Relaxed surfaces of Tl2Pt2O7 (Fd-3m)

Miller indices refer to the conventional cell with roughly a = 10.2 Å. A slab's termination, or an adsorbate's site, needn't be the most stable one. Unless it was free, the lattice is the bulk crystal's, which may come from another functional.

A (110) slab (42 O, 12 Pt and 12 Tl atoms), relaxed in r2SCAN:
66
Lattice="7.204 0 0 0 10.188 0 0 0 25.7868" pbc="T T F"
O 0.264 8.917 7.327
O 3.338 8.917 7.327
Tl 5.403 7.68 7.59
Pt 1.801 7.704 7.678
O 0.339 6.368 7.812
O 3.263 6.368 7.812
Tl 3.64 0.137 9.192
Tl 7.166 0.137 9.192
O 1.801 1.282 9.174
O 5.403 1.691 9.22
O 1.801 4.318 9.274
Pt 0.043 5.168 9.318
Pt 3.559 5.168 9.318
O 5.403 5.981 9.299
O 1.801 8.555 9.392
O 5.403 8.983 9.413
O 3.878 3.782 10.758
O 6.928 3.782 10.758
O 0.261 6.327 10.855
O 3.341 6.327 10.855
Tl 1.801 2.5 10.987
Pt 5.403 2.487 11.047
Pt 1.801 7.592 11.126
Tl 5.403 7.693 11.145
O 3.886 1.249 11.378
O 6.92 1.249 11.378
O 0.309 8.866 11.416
O 3.293 8.866 11.416
O 1.801 0.838 12.893
O 5.403 3.346 12.893
O 1.801 3.722 12.893
Tl 3.647 4.919 12.893
Tl 7.159 4.919 12.893
O 5.403 6.321 12.893
O 1.801 6.689 12.893
O 5.403 9.319 12.893
Pt 0.018 10.161 12.893
Pt 3.584 10.161 12.893
O 3.886 1.249 14.409
O 6.92 1.249 14.409
O 0.309 8.866 14.371
O 3.293 8.866 14.371
Tl 5.403 7.693 14.642
Pt 5.403 2.487 14.739
Pt 1.801 7.592 14.661
Tl 1.801 2.5 14.8
O 0.261 6.327 14.931
O 3.341 6.327 14.931
O 3.878 3.782 15.029
O 6.928 3.782 15.029
O 1.801 8.555 16.395
O 5.403 8.983 16.374
O 1.801 4.318 16.513
Pt 0.043 5.168 16.469
Pt 3.559 5.168 16.469
O 5.403 5.981 16.488
Tl 3.64 0.137 16.595
Tl 7.166 0.137 16.595
O 1.801 1.282 16.613
O 5.403 1.691 16.567
O 0.339 6.368 17.975
O 3.263 6.368 17.975
Pt 1.801 7.704 18.109
Tl 5.403 7.68 18.197
O 0.264 8.917 18.46
O 3.338 8.917 18.46
